Relaxed structures from a DFT study of one N2 molecule in amorphous SiO2

They can include metastable forms, forms that only their symmetry keeps from distorting, and reference structures, such as a clean host or a free molecule. Many lattices were held, and may come from another functional. Learned potentials proposed many of the starting structures, and made any amorphous part.

A cell of the film with one added N2 (2 N, 72 O and 36 Si atoms), relaxed in r2SCAN+rVV10:
110
Lattice="11.7281 0.0129 -0.0083 0.0129 11.4017 0.174 -0.0083 0.174 11.5722" pbc="T T T"
Si 3.392 1.842 0.226
Si 11.455 8.788 0.241
Si 2.333 10.336 0.23
O 2.442 0.545 0.266
O 3.656 5.276 0.371
Si 5.254 5.383 0.509
O 0.78 9.965 0.536
O 8.752 6.417 0.847
O 7.858 11.153 0.937
O 11.356 3.259 1.031
O 3.253 9.505 1.279
O 10.819 8.018 1.53
O 5.855 9.457 1.509
O 3.843 2.455 1.666
Si 9.328 7.475 1.932
Si 7.335 9.977 1.917
O 8.338 8.735 2.034
O 5.468 5.656 2.094
Si 4.477 9.854 2.27
N 2.123 6.779 2.43
Si 0.059 3.651 2.535
O 4.375 11.43 2.501
N 1.689 7.77 2.688
Si 4.505 1.525 2.821
O 1.611 3.299 2.767
O 11.562 5.243 2.88
O 6.089 1.772 3.065
O 8.713 1.347 3.347
O 9.434 6.679 3.343
O 7.163 10.665 3.375
O 10.849 2.8 3.498
Si 4.948 5.546 3.637
Si 7.238 0.789 3.692
O 3.852 4.375 3.794
O 4.439 9.248 3.752
Si 2.706 3.253 3.964
Si 10.757 6.036 4.04
O 3.546 1.853 4.086
Si 9.444 2.528 4.187
O 8.364 3.746 4.184
O 4.233 6.815 4.322
O 6.305 5.365 4.483
O 11.47 7.292 4.797
Si 4.133 8.27 4.989
Si 7.337 4.427 5.247
O 10.488 4.97 5.244
O 7.032 0.77 5.287
O 1.819 3.379 5.306
O 2.646 8.625 5.538
O 9.751 2.099 5.708
O 6.458 3.278 5.969
O 9.588 8.822 5.983
Si 10.911 7.902 6.204
O 5.126 8.419 6.265
O 8.176 5.254 6.369
Si 6.677 1.773 6.497
Si 9.767 5.271 6.684
Si 2.064 3.709 6.853
O 2.223 5.324 6.927
O 0.405 8.672 6.922
O 9.389 11.137 6.915
Si 2.013 8.819 7.014
O 5.322 1.244 7.147
Si 9.386 1.291 7.057
O 10.332 6.705 7.141
Si 8.822 9.662 7.14
O 7.205 9.611 7.177
O 3.406 3.022 7.381
O 7.91 1.754 7.549
Si 5.811 8.909 7.648
O 2.386 10.238 7.697
O 0.851 3.222 7.789
O 10.118 4.197 7.821
O 2.699 7.681 7.978
O 10.504 1.635 8.162
Si 4.369 2.032 8.18
Si 2.219 6.178 8.291
Si 11.127 3.1 8.447
O 4.86 9.934 8.492
O 9.322 9.129 8.592
O 6.139 7.664 8.658
O 0.702 6.267 8.845
O 3.528 0.83 8.869
Si 3.431 10.615 8.89
O 5.315 2.949 9.142
O 3.07 5.382 9.419
O 11.22 3.274 10.041
O 7.9 6.118 9.969
O 8.48 11.2 10.03
Si 6.83 7.346 10.094
Si 8.883 9.623 10.063
O 2.828 10.109 10.31
Si 0.267 6.426 10.386
O 10.433 6.19 10.472
O 7.63 8.703 10.565
O 7.317 2.03 10.699
Si 5.886 2.748 10.654
O 2.686 3.202 10.936
Si 2.627 4.822 10.89
O 0.572 7.915 10.917
O 10.151 9.515 11.037
Si 8.332 0.845 11.098
Si 9.023 5.738 11.073
O 4.852 1.63 11.229
O 1.149 5.37 11.243
O 5.779 6.835 11.222
Si 10.346 3.092 11.393
O 9.111 4.159 11.394
O 9.725 1.595 11.474
O 5.893 4.163 11.48

A cell of the film with one added N2 (2 N, 72 O and 36 Si atoms), relaxed in r2SCAN+rVV10:
110
Lattice="11.7281 0.0129 -0.0083 0.0129 11.4017 0.174 -0.0083 0.174 11.5722" pbc="T T T"
Si 11.457 8.797 0.15
O 2.454 0.539 0.197
Si 3.388 1.847 0.16
Si 2.346 10.327 0.183
O 3.63 5.296 0.332
Si 5.235 5.399 0.444
O 0.78 9.975 0.432
O 8.78 6.461 0.771
O 7.824 11.167 0.869
O 11.357 3.302 0.958
O 3.203 9.488 1.288
O 10.852 8.054 1.469
O 5.84 9.448 1.477
O 3.827 2.468 1.599
Si 9.356 7.512 1.862
Si 7.324 9.988 1.86
O 5.468 5.651 2.03
O 8.352 8.763 1.968
O 4.362 0.044 2.238
Si 4.462 9.861 2.234
Si 0.062 3.692 2.464
Si 4.498 1.537 2.747
O 1.597 3.28 2.71
O 11.641 5.294 2.822
O 6.08 1.792 2.982
O 8.7 1.391 3.261
O 9.474 6.707 3.264
O 7.167 10.689 3.314
O 10.807 2.88 3.414
N 0.83 11.424 3.454
Si 7.233 0.819 3.614
Si 4.91 5.572 3.562
O 3.825 4.39 3.726
O 4.439 9.314 3.74
Si 2.695 3.252 3.903
O 3.547 1.859 4.021
Si 10.801 6.077 3.967
Si 9.41 2.583 4.107
O 8.314 3.787 4.114
O 4.146 6.857 4.165
O 6.247 5.423 4.452
N 0.602 11.058 4.479
O 11.5 7.332 4.739
Si 4.097 8.278 4.918
O 7.024 0.817 5.209
O 1.811 3.369 5.249
Si 7.296 4.471 5.184
O 10.485 5.009 5.16
O 2.622 8.652 5.487
O 9.731 2.134 5.62
O 6.42 3.318 5.905
O 9.601 8.856 5.905
Si 10.915 7.93 6.143
O 5.102 8.357 6.194
O 8.162 5.286 6.293
Si 6.659 1.811 6.422
Si 9.756 5.299 6.599
Si 2.057 3.706 6.796
O 9.341 11.169 6.828
O 2.251 5.317 6.863
O 0.396 8.683 6.895
Si 9.363 1.323 6.969
Si 2.003 8.831 6.972
O 5.316 1.253 7.073
O 10.318 6.731 7.065
O 7.188 9.584 7.065
Si 8.805 9.682 7.052
O 3.383 2.998 7.332
O 7.896 1.803 7.47
Si 5.802 8.882 7.559
O 0.836 3.244 7.731
O 10.105 4.219 7.732
O 2.377 10.239 7.675
O 2.701 7.683 7.914
O 10.488 1.654 8.071
Si 4.366 2.023 8.122
Si 2.23 6.176 8.224
Si 11.104 3.12 8.373
O 4.866 9.921 8.402
O 9.299 9.164 8.512
O 6.134 7.652 8.585
O 3.55 0.814 8.826
O 0.706 6.254 8.761
Si 3.451 10.601 8.846
O 5.312 2.952 9.072
O 3.078 5.394 9.365
O 7.886 6.13 9.917
O 11.182 3.285 9.968
Si 6.815 7.356 10.029
Si 8.867 9.642 9.99
O 8.479 11.223 9.974
Si 0.259 6.426 10.296
O 2.894 10.086 10.284
O 10.425 6.185 10.374
O 7.608 8.723 10.486
O 7.316 2.055 10.636
Si 5.879 2.764 10.587
Si 2.619 4.833 10.832
O 0.557 7.92 10.818
O 2.682 3.211 10.874
Si 8.322 0.865 11.043
Si 9.022 5.757 11.008
O 10.135 9.507 10.962
O 4.853 1.645 11.169
O 1.137 5.378 11.167
O 5.76 6.852 11.158
Si 10.331 3.114 11.337
O 9.712 1.615 11.437
O 5.868 4.182 11.403
O 9.097 4.183 11.35

A cell of the film with one added N2 (2 N, 72 O and 36 Si atoms), relaxed in r2SCAN+rVV10:
110
Lattice="11.7281 0.0129 -0.0083 0.0129 11.4017 0.174 -0.0083 0.174 11.5722" pbc="T T T"
Si 3.418 1.804 0.24
O 2.512 0.476 0.29
Si 11.496 8.755 0.29
Si 2.404 10.261 0.3
O 3.651 5.247 0.404
Si 5.253 5.374 0.516
O 0.833 9.924 0.569
O 8.77 6.467 0.923
O 7.863 11.174 0.973
O 11.362 3.275 1.125
O 3.258 9.439 1.418
O 10.883 8.021 1.61
O 5.892 9.445 1.58
O 3.813 2.445 1.682
Si 9.376 7.511 2.004
Si 7.368 9.999 1.968
O 5.468 5.63 2.103
O 8.402 8.784 2.099
Si 4.517 9.846 2.349
O 4.406 11.43 2.51
Si 0.072 3.676 2.628
Si 4.517 1.531 2.822
O 1.61 3.271 2.855
O 6.101 1.812 3.017
O 11.645 5.281 2.972
O 8.704 1.432 3.401
O 9.486 6.714 3.411
O 7.2 10.712 3.413
O 10.833 2.876 3.611
Si 4.91 5.577 3.633
Si 7.232 0.847 3.699
O 3.847 4.38 3.837
O 4.525 9.314 3.861
Si 2.729 3.231 4.029
O 3.593 1.846 4.114
Si 10.817 6.084 4.11
Si 9.397 2.631 4.249
O 8.337 3.867 4.182
O 4.13 6.861 4.22
O 6.256 5.489 4.515
O 11.528 7.351 4.85
Si 4.137 8.264 5.01
Si 7.304 4.538 5.248
O 6.944 0.842 5.281
O 10.497 5.04 5.327
O 1.866 3.306 5.386
O 2.667 8.65 5.578
O 9.599 2.223 5.796
O 6.416 3.376 5.941
O 9.677 8.966 5.992
Si 10.95 7.989 6.237
O 5.135 8.299 6.295
O 8.139 5.368 6.367
Si 6.537 1.858 6.461
Si 9.721 5.388 6.73
Si 1.96 3.68 6.936
O 5.137 1.36 7.034
O 2.173 5.29 6.972
O 0.449 8.718 6.984
O 9.303 11.236 6.993
Si 9.204 1.39 7.126
Si 2.059 8.816 7.066
O 7.229 9.547 7.133
O 10.296 6.825 7.164
Si 8.838 9.717 7.161
O 7.702 1.784 7.582
Si 5.862 8.828 7.645
O 3.199 2.98 7.656
O 0.643 3.252 7.746
O 2.482 10.203 7.78
O 10 4.367 7.932
O 2.715 7.643 8.002
O 10.237 1.803 8.279
Si 4.311 2.013 8.252
Si 2.205 6.154 8.329
Si 10.972 3.218 8.515
O 4.952 9.868 8.517
O 9.329 9.166 8.61
O 6.204 7.599 8.664
O 0.691 6.254 8.893
O 3.642 0.738 8.988
Si 3.538 10.533 8.976
O 5.329 2.91 9.157
N 0.148 10.958 9.277
N 0.594 0.508 9.451
O 3.066 5.366 9.452
O 11.168 3.363 10.106
O 7.923 6.106 10.053
Si 6.852 7.332 10.129
Si 8.912 9.614 10.102
O 8.544 11.2 10.092
Si 0.28 6.395 10.443
O 2.966 10.001 10.405
O 10.446 6.183 10.563
O 7.639 8.705 10.582
O 7.357 2.042 10.71
Si 5.914 2.741 10.669
O 2.705 3.157 10.94
Si 2.633 4.78 10.915
O 0.612 7.876 10.975
Si 8.365 0.859 11.141
O 10.167 9.444 11.091
Si 9.034 5.751 11.173
O 5.77 6.836 11.238
O 4.902 1.627 11.282
O 1.156 5.319 11.278
O 9.75 1.615 11.541
Si 10.344 3.125 11.485
O 5.902 4.166 11.475
O 9.101 4.181 11.537

A cell of the film with one added N2 (2 N, 72 O and 36 Si atoms), relaxed in r2SCAN+rVV10:
110
Lattice="11.5768 0.2785 -0.1733 0.2785 11.6497 -0.3982 -0.1733 -0.3982 12.0152" pbc="T T T"
O 2.842 7.28 -0.089
O 5.143 8.753 -0.085
Si 1.235 6.991 0.005
Si 5.297 3.137 0.096
O 0.294 8.322 0.113
Si 11.185 0.369 0.214
Si 0.318 3.058 0.583
Si 3.821 8.299 0.736
O 11.53 1.816 0.828
O 4.282 4.175 0.843
O 2.905 9.652 0.796
O 10.868 10.9 0.814
O 9.378 8.599 0.969
Si 10.862 9.298 1.016
O 1.819 3.327 1.099
O 10.868 4.347 1.106
O 5.779 2.055 1.225
O 1.047 6.275 1.424
Si 3.12 3.777 1.92
O 7.098 7.468 1.991
O 9.396 6.205 2.095
O 4.395 7.671 2.124
Si 8.701 7.654 2.13
Si 10.439 5.047 2.483
O 11.312 9.138 2.571
Si 5.139 1.798 2.717
O 3.696 2.537 2.784
O 2.754 4.995 2.922
Si 1.475 5.993 2.946
Si 5.819 7.869 2.922
O 4.867 0.254 3.132
O 5.976 9.45 3.193
O 9.758 3.918 3.372
O 0.129 5.305 3.534
O 9.025 8.343 3.577
O 6.166 2.523 3.73
N 1.343 0.209 3.811
O 1.827 7.334 3.762
N 1.039 1.27 3.946
Si 10.372 9.187 3.902
Si 5.469 10.799 3.888
O 5.87 7.003 4.295
O 9.926 10.681 4.295
O 9.412 1.663 4.534
Si 9.465 3.266 4.788
O 6.659 11.436 4.753
O 4.287 10.389 4.911
O 11.277 8.495 5.044
Si 6.459 3.281 5.121
O 7.987 3.785 5.204
Si 1.287 7.891 5.191
O 5.49 4.561 5.29
Si 9.569 0.398 5.522
O 2.067 9.239 5.59
Si 5.632 6.141 5.652
O 10.553 3.681 5.936
Si 3.251 10.187 6.13
O 1.567 6.688 6.224
O 6.261 2.196 6.307
O 4.249 6.681 6.298
O 10.921 0.61 6.379
Si 6.727 0.655 6.453
O 8.33 0.443 6.588
O 6.841 6.263 6.737
O 2.442 0.016 6.896
Si 2.873 6.349 7.099
Si 10.279 3.916 7.536
O 2.847 4.797 7.462
O 9.058 4.942 7.541
O 3.823 9.531 7.512
O 5.925 0.116 7.745
Si 10.898 1.113 7.919
O 3.229 2.322 7.945
Si 7.854 5.899 7.956
O 9.95 2.426 8.124
Si 2.366 0.981 8.179
O 10.635 11.487 8.343
O 2.763 7.279 8.419
O 7.152 9.54 8.372
O 0.814 1.299 8.487
O 11.468 4.527 8.462
O 8.517 7.285 8.474
Si 3.281 3.783 8.631
Si 6.744 11.071 8.693
Si 3.593 8.603 8.832
O 4.734 4.182 9.189
O 7.142 5.089 9.164
O 5.043 8.091 9.317
Si 8.112 8.604 9.295
O 2.96 0.249 9.475
Si 9.548 11.167 9.486
O 7.818 0.166 9.58
O 9.382 9.548 9.686
O 2.221 3.871 9.842
O 5.629 11.166 9.852
Si 0.654 4.185 10.07
Si 5.923 4.712 10.142
O 2.819 9.298 10.075
O 7.284 8.134 10.617
Si 4.03 0.353 10.664
Si 5.741 7.658 10.707
O 0.559 5.629 10.827
O 5.556 6.071 10.932
O 4.352 1.895 10.964
O 0.064 2.99 11.008
O 9.823 0.245 11.191
O 6.239 3.597 11.296
O 1.051 10.739 11.328
Si 2.535 10.137 11.447
O 3.627 11.332 11.563

A cell of the film with one added N2 (2 N, 72 O and 36 Si atoms), relaxed in r2SCAN+rVV10:
110
Lattice="11.5768 0.2785 -0.1733 0.2785 11.6497 -0.3982 -0.1733 -0.3982 12.0152" pbc="T T T"
O 3.804 11.723 -0.45
O 2.837 7.271 -0.087
O 5.143 8.749 -0.091
Si 1.23 6.985 0.013
Si 5.308 3.131 0.088
O 0.289 8.314 0.126
Si 11.205 0.362 0.204
Si 0.331 3.049 0.595
Si 3.822 8.289 0.731
O 11.574 1.798 0.823
O 4.306 4.179 0.841
O 2.909 9.643 0.793
O 10.88 10.905 0.81
O 9.365 8.631 0.971
Si 10.86 9.306 1.02
O 1.838 3.345 1.078
O 5.795 2.044 1.21
O 10.868 4.3 1.151
O 1.045 6.258 1.429
Si 3.138 3.779 1.909
O 7.106 7.453 1.992
O 9.442 6.237 2.058
O 4.399 7.654 2.114
Si 8.707 7.665 2.125
Si 10.438 5.055 2.496
O 11.307 9.148 2.576
Si 5.157 1.792 2.703
O 3.715 2.532 2.763
O 2.763 4.986 2.924
Si 1.48 5.98 2.949
Si 5.82 7.855 2.915
O 4.887 0.25 3.131
O 5.972 9.437 3.178
O 9.681 4.001 3.416
O 0.139 5.288 3.547
O 9.023 8.346 3.579
O 6.184 2.525 3.711
O 1.824 7.327 3.762
Si 10.366 9.195 3.907
Si 5.473 10.785 3.881
N 1.092 2.204 4.136
O 5.864 6.996 4.291
O 9.913 10.688 4.303
O 9.447 1.682 4.505
Si 9.442 3.279 4.806
O 6.667 11.397 4.759
O 4.28 10.383 4.896
O 11.275 8.498 5.044
N 1.58 2.32 5.129
Si 6.429 3.262 5.122
Si 1.283 7.885 5.191
O 7.961 3.734 5.272
O 5.474 4.553 5.275
Si 9.57 0.42 5.506
Si 5.623 6.13 5.645
O 2.071 9.23 5.588
O 10.535 3.69 5.951
Si 3.258 10.175 6.128
O 1.56 6.679 6.222
O 6.173 2.165 6.285
O 4.24 6.666 6.294
Si 6.71 0.648 6.444
O 10.918 0.622 6.372
O 8.322 0.501 6.561
O 6.836 6.25 6.726
O 2.451 -0.001 6.905
Si 2.865 6.336 7.097
O 2.833 4.785 7.466
O 3.839 9.512 7.503
Si 10.272 3.914 7.553
O 9.051 4.939 7.561
O 5.932 0.107 7.748
Si 10.899 1.109 7.918
O 3.236 2.312 7.965
Si 7.845 5.901 7.953
O 9.954 2.421 8.138
Si 2.37 0.971 8.182
O 10.632 11.475 8.329
O 2.762 7.271 8.415
O 7.151 9.539 8.38
O 0.816 1.288 8.489
O 11.463 4.525 8.472
O 8.511 7.289 8.462
Si 3.272 3.777 8.639
Si 6.75 11.071 8.699
Si 3.605 8.588 8.825
O 4.722 4.19 9.194
O 7.127 5.102 9.163
O 5.052 8.066 9.31
Si 8.114 8.601 9.297
O 2.961 0.234 9.478
Si 9.555 11.164 9.485
O 7.826 0.164 9.584
O 9.384 9.545 9.691
O 2.212 3.865 9.851
O 5.637 11.17 9.858
Si 0.647 4.183 10.081
Si 5.917 4.712 10.144
O 2.839 9.285 10.071
O 7.288 8.124 10.618
Si 4.031 0.349 10.666
Si 5.745 7.647 10.708
O 0.551 5.629 10.831
O 4.344 1.894 10.964
O 0.049 2.997 11.024
O 5.556 6.062 10.951
O 9.843 0.247 11.183
O 6.248 3.585 11.281
O 1.056 10.713 11.307
Si 2.545 10.126 11.44

A cell of the film with one added N2 (2 N, 72 O and 36 Si atoms), relaxed in r2SCAN+rVV10:
110
Lattice="11.5768 0.2785 -0.1733 0.2785 11.6497 -0.3982 -0.1733 -0.3982 12.0152" pbc="T T T"
O 3.81 11.728 -0.446
O 2.858 7.274 -0.095
O 5.154 8.759 -0.083
Si 1.251 6.985 -0.002
Si 5.287 3.146 0.103
O 0.318 8.322 0.102
Si 11.193 0.367 0.217
N 7.706 11.122 0.293
Si 0.313 3.056 0.577
Si 3.83 8.297 0.733
O 11.532 1.816 0.837
O 2.911 9.647 0.796
O 10.882 10.885 0.808
O 4.276 4.186 0.851
O 9.413 8.558 0.962
Si 10.886 9.283 1.012
O 1.814 3.341 1.084
O 10.866 4.355 1.092
O 5.763 2.066 1.236
O 1.055 6.282 1.424
N 7.812 11.21 1.396
Si 3.109 3.781 1.919
O 7.102 7.489 1.988
O 9.366 6.175 2.115
Si 8.708 7.642 2.131
O 4.402 7.667 2.121
Si 10.436 5.035 2.479
O 11.33 9.133 2.569
Si 5.115 1.8 2.725
O 3.669 2.533 2.781
O 2.743 4.991 2.93
Si 1.472 5.996 2.947
Si 5.821 7.87 2.925
O 4.845 0.253 3.135
O 5.962 9.449 3.209
O 9.794 3.878 3.36
O 0.119 5.314 3.527
O 9.04 8.341 3.57
O 6.138 2.523 3.742
O 1.831 7.331 3.77
Si 10.384 9.188 3.896
Si 5.465 10.807 3.893
O 5.875 6.993 4.29
O 9.939 10.682 4.284
O 9.387 1.661 4.554
O 6.659 11.454 4.745
Si 9.459 3.265 4.784
O 4.288 10.405 4.925
O 11.283 8.5 5.046
Si 6.46 3.288 5.121
O 7.983 3.816 5.163
Si 1.291 7.891 5.197
O 5.482 4.559 5.305
Si 9.571 0.388 5.525
O 2.077 9.237 5.59
Si 5.628 6.141 5.653
O 10.542 3.685 5.936
Si 3.252 10.192 6.14
O 1.564 6.689 6.233
O 6.307 2.205 6.317
O 4.244 6.687 6.292
O 10.923 0.608 6.38
Si 6.74 0.653 6.453
O 8.337 0.406 6.598
O 6.833 6.268 6.741
O 2.429 0.013 6.909
Si 2.874 6.35 7.101
Si 10.267 3.916 7.536
O 2.85 4.798 7.462
O 9.041 4.936 7.541
O 3.827 9.535 7.519
O 5.929 0.116 7.74
Si 10.894 1.116 7.919
O 3.233 2.319 7.941
Si 7.848 5.905 7.958
O 9.938 2.424 8.119
Si 2.356 0.988 8.183
O 2.769 7.279 8.422
O 7.146 9.543 8.386
O 10.639 11.493 8.352
O 0.805 1.32 8.483
O 11.455 4.529 8.462
O 8.521 7.291 8.464
Si 3.282 3.78 8.628
Si 6.743 11.079 8.694
Si 3.599 8.603 8.836
O 4.732 4.181 9.192
O 7.135 5.104 9.174
O 5.048 8.09 9.32
Si 8.114 8.604 9.297
O 2.935 0.262 9.49
Si 9.547 11.171 9.492
O 7.819 0.172 9.582
O 9.383 9.55 9.688
O 2.214 3.859 9.834
O 5.616 11.184 9.837
Si 0.649 4.177 10.066
Si 5.917 4.715 10.148
O 2.825 9.297 10.079
O 7.293 8.11 10.615
Si 4.021 0.363 10.666
Si 5.745 7.654 10.71
O 0.568 5.619 10.828
O 5.542 6.069 10.942
O 4.339 1.904 10.973
O 0.055 2.98 11
O 9.826 0.244 11.2
O 6.233 3.599 11.302
O 1.06 10.744 11.329
Si 2.542 10.137 11.45

A cell of the film with one added N2 (2 N, 72 O and 36 Si atoms), relaxed in r2SCAN+rVV10:
110
Lattice="11.5768 0.2785 -0.1733 0.2785 11.6497 -0.3982 -0.1733 -0.3982 12.0152" pbc="T T T"
O 2.837 7.252 -0.068
O 5.128 8.735 -0.086
Si 1.228 6.971 0.015
Si 5.3 3.137 0.085
O 0.297 8.309 0.121
Si 11.191 0.364 0.217
Si 0.34 3.046 0.572
Si 3.809 8.287 0.741
O 4.307 4.185 0.847
O 2.885 9.636 0.784
O 10.88 10.893 0.817
O 0.025 1.517 1.003
O 9.386 8.594 0.971
Si 10.869 9.293 1.023
O 1.838 3.354 1.073
O 10.865 4.307 1.102
O 5.787 2.052 1.21
O 1.021 6.253 1.431
Si 3.136 3.779 1.911
O 7.103 7.47 1.978
O 9.404 6.192 2.08
Si 8.707 7.643 2.124
O 4.395 7.673 2.13
Si 10.433 5.021 2.473
O 11.311 9.143 2.582
Si 5.15 1.798 2.705
O 3.701 2.529 2.767
O 2.759 4.987 2.921
Si 1.466 5.964 2.946
Si 5.826 7.871 2.914
O 4.888 0.255 3.128
O 5.976 9.45 3.194
O 9.729 3.907 3.367
O 0.127 5.259 3.533
O 9.029 8.324 3.576
O 6.176 2.532 3.714
O 1.815 7.306 3.758
Si 10.369 9.174 3.912
Si 5.474 10.801 3.889
O 5.895 7.003 4.283
O 9.914 10.66 4.329
O 9.436 1.65 4.541
Si 9.468 3.255 4.79
O 6.666 11.423 4.762
O 4.285 10.413 4.912
O 11.277 8.467 5.044
Si 6.46 3.274 5.115
O 7.993 3.756 5.232
Si 1.292 7.882 5.182
O 5.509 4.566 5.28
Si 9.565 0.389 5.54
O 2.071 9.243 5.529
Si 5.656 6.144 5.639
O 10.563 3.693 5.924
Si 3.235 10.186 6.117
O 1.594 6.702 6.236
O 6.227 2.188 6.293
O 4.268 6.68 6.276
O 10.906 0.596 6.413
Si 6.714 0.656 6.457
O 8.318 0.461 6.597
O 6.86 6.277 6.727
O 2.408 0.001 6.904
Si 2.907 6.329 7.086
O 2.867 4.77 7.42
Si 10.291 3.946 7.523
O 9.098 5.006 7.528
O 3.796 9.507 7.494
O 5.91 0.13 7.754
Si 10.87 1.138 7.939
O 3.22 2.301 7.942
Si 7.869 5.927 7.953
O 9.934 2.464 8.114
Si 2.338 0.973 8.181
N 0.344 8.71 8.194
O 2.836 7.218 8.436
O 7.146 9.575 8.393
O 10.576 11.549 8.392
O 0.792 1.312 8.497
O 11.49 4.532 8.451
O 8.496 7.323 8.492
Si 3.29 3.769 8.607
N 11.46 8.14 8.571
Si 6.717 11.099 8.713
Si 3.607 8.586 8.824
O 7.159 5.084 9.143
O 4.749 4.166 9.153
O 5.07 8.12 9.313
Si 8.094 8.636 9.325
O 2.924 0.243 9.483
Si 9.498 11.226 9.541
O 7.768 0.218 9.631
O 9.335 9.606 9.747
O 2.237 3.882 9.824
O 5.59 11.17 9.858
Si 0.668 4.178 10.063
Si 5.931 4.704 10.112
O 2.819 9.268 10.067
O 7.277 8.145 10.645
Si 3.992 0.356 10.672
Si 5.738 7.655 10.707
O 0.562 5.608 10.837
O 5.554 6.064 10.898
O 4.321 1.897 10.973
O 0.079 2.976 10.995
O 9.795 0.29 11.246
O 6.238 3.587 11.268
O 1.019 10.697 11.285
Si 2.512 10.114 11.43
O 3.587 11.324 11.564

A cell of the film with one added N2 (2 N, 72 O and 36 Si atoms), relaxed in r2SCAN+rVV10:
110
Lattice="11.5768 0.2785 -0.1733 0.2785 11.6497 -0.3982 -0.1733 -0.3982 12.0152" pbc="T T T"
O 2.825 7.355 -0.052
O 3.505 0.155 -0.013
Si 1.217 7.068 0.041
O 5.125 8.829 -0.047
Si 5.282 3.211 0.135
O 0.277 8.4 0.148
Si 11.169 0.445 0.251
Si 0.3 3.135 0.617
Si 3.803 8.374 0.774
O 2.887 9.726 0.836
O 11.516 1.893 0.864
O 4.27 4.252 0.881
O 10.851 10.977 0.851
O 9.362 8.675 1.006
O 1.804 3.409 1.123
O 10.853 4.424 1.142
Si 10.847 9.374 1.053
O 5.763 2.129 1.264
O 1.028 6.354 1.462
Si 3.103 3.854 1.952
O 7.081 7.546 2.029
O 9.378 6.28 2.132
O 4.379 7.745 2.161
Si 8.685 7.73 2.167
Si 10.423 5.123 2.519
O 11.298 9.215 2.607
Si 5.118 1.873 2.754
O 3.673 2.61 2.813
O 2.735 5.069 2.956
Si 1.458 6.069 2.983
Si 5.801 7.945 2.96
O 4.845 0.328 3.171
O 5.957 9.525 3.232
O 9.743 3.991 3.407
O 0.111 5.383 3.571
O 9.011 8.419 3.614
O 6.138 2.6 3.77
O 1.812 7.409 3.801
N 1.344 0.387 3.934
Si 10.358 9.265 3.938
Si 5.451 10.875 3.927
N 1.033 1.452 4.01
O 5.853 7.078 4.332
O 9.909 10.759 4.329
O 9.387 1.741 4.573
Si 9.443 3.345 4.823
O 6.642 11.516 4.788
O 4.273 10.465 4.955
O 11.262 8.574 5.081
Si 6.438 3.36 5.159
O 7.965 3.868 5.233
Si 1.271 7.965 5.23
O 5.468 4.638 5.332
Si 9.549 0.474 5.558
O 2.056 9.309 5.633
Si 5.611 6.218 5.69
O 10.53 3.759 5.972
Si 3.237 10.261 6.173
O 6.248 2.274 6.347
O 1.546 6.758 6.261
O 4.227 6.761 6.333
O 10.902 0.688 6.414
Si 6.71 0.731 6.49
O 8.312 0.514 6.627
O 6.819 6.341 6.776
O 2.425 0.089 6.938
Si 2.853 6.425 7.135
O 2.833 4.873 7.499
Si 10.257 3.994 7.572
O 9.034 5.018 7.576
O 3.811 9.608 7.555
O 5.907 0.192 7.781
Si 10.878 1.192 7.954
O 3.212 2.397 7.983
Si 7.832 5.975 7.994
Si 2.346 1.058 8.217
O 9.929 2.503 8.159
O 7.131 9.615 8.41
O 10.615 11.566 8.378
O 0.794 1.38 8.518
O 11.445 4.606 8.498
O 2.741 7.357 8.454
O 8.497 7.361 8.513
Si 3.263 3.858 8.669
Si 6.724 11.147 8.729
Si 3.577 8.676 8.871
O 4.713 4.258 9.233
O 7.121 5.165 9.202
Si 8.093 8.68 9.333
O 5.024 8.158 9.356
O 2.934 0.328 9.518
Si 9.529 11.244 9.523
O 7.798 0.241 9.62
O 9.364 9.624 9.722
O 2.198 3.946 9.877
O 5.607 11.241 9.886
Si 0.632 4.262 10.105
O 2.804 9.371 10.116
Si 5.906 4.787 10.183
Si 4.01 0.429 10.703
Si 5.725 7.731 10.748
O 7.266 8.212 10.656
O 0.54 5.705 10.864
O 4.334 1.97 11.003
O 0.04 3.067 11.041
O 5.543 6.144 10.977
O 9.807 0.32 11.228
O 6.225 3.669 11.334
O 1.034 10.813 11.365
Si 2.519 10.212 11.487
